Relaxed crystal structures

Y2IrIn8 (P4/mmm), relaxed in r2SCAN:
{"group": "P4/mmm", "cell": {"a": 4.631, "c": 12.07}, "sites": [["Y", "2g", 0, 0, 0.3083], ["Ir", "1a", 0, 0, 0], ["In", "2e", 0, 0.5, 0.5], ["In", "2h", 0.5, 0.5, 0.3071], ["In", "4i", 0, 0.5, 0.1229]]}

Sr6In4Pb (P4/mmm), relaxed in r2SCAN:
{"group": "P4/mmm", "cell": {"a": 5.777, "c": 11.953}, "sites": [["In", "2g", 0, 0, 0.3362], ["Pb", "1a", 0, 0, 0], ["Sr", "2e", 0, 0.5, 0.5], ["In", "2h", 0.5, 0.5, 0.3373], ["Sr", "4i", 0, 0.5, 0.1675]]}

Ba6In4Pb (P4/mmm), relaxed in r2SCAN:
{"group": "P4/mmm", "cell": {"a": 6.067, "c": 12.604}, "sites": [["In", "2g", 0, 0, 0.3359], ["Pb", "1a", 0, 0, 0], ["Ba", "2e", 0, 0.5, 0.5], ["In", "2h", 0.5, 0.5, 0.3392], ["Ba", "4i", 0, 0.5, 0.1682]]}

Sr6HgIn4 (P4/mmm), relaxed in PBE:
{"group": "P4/mmm", "cell": {"a": 5.739, "c": 12.222}, "sites": [["In", "2g", 0, 0, 0.3332], ["Hg", "1a", 0, 0, 0], ["Sr", "2e", 0, 0.5, 0.5], ["In", "2h", 0.5, 0.5, 0.3376], ["Sr", "4i", 0, 0.5, 0.1659]]}

Sr6HgIn4 (P4/mmm), relaxed in r2SCAN:
{"group": "P4/mmm", "cell": {"a": 5.677, "c": 12.24}, "sites": [["In", "2g", 0, 0, 0.3325], ["Hg", "1a", 0, 0, 0], ["Sr", "2e", 0, 0.5, 0.5], ["In", "2h", 0.5, 0.5, 0.3356], ["Sr", "4i", 0, 0.5, 0.1654]]}
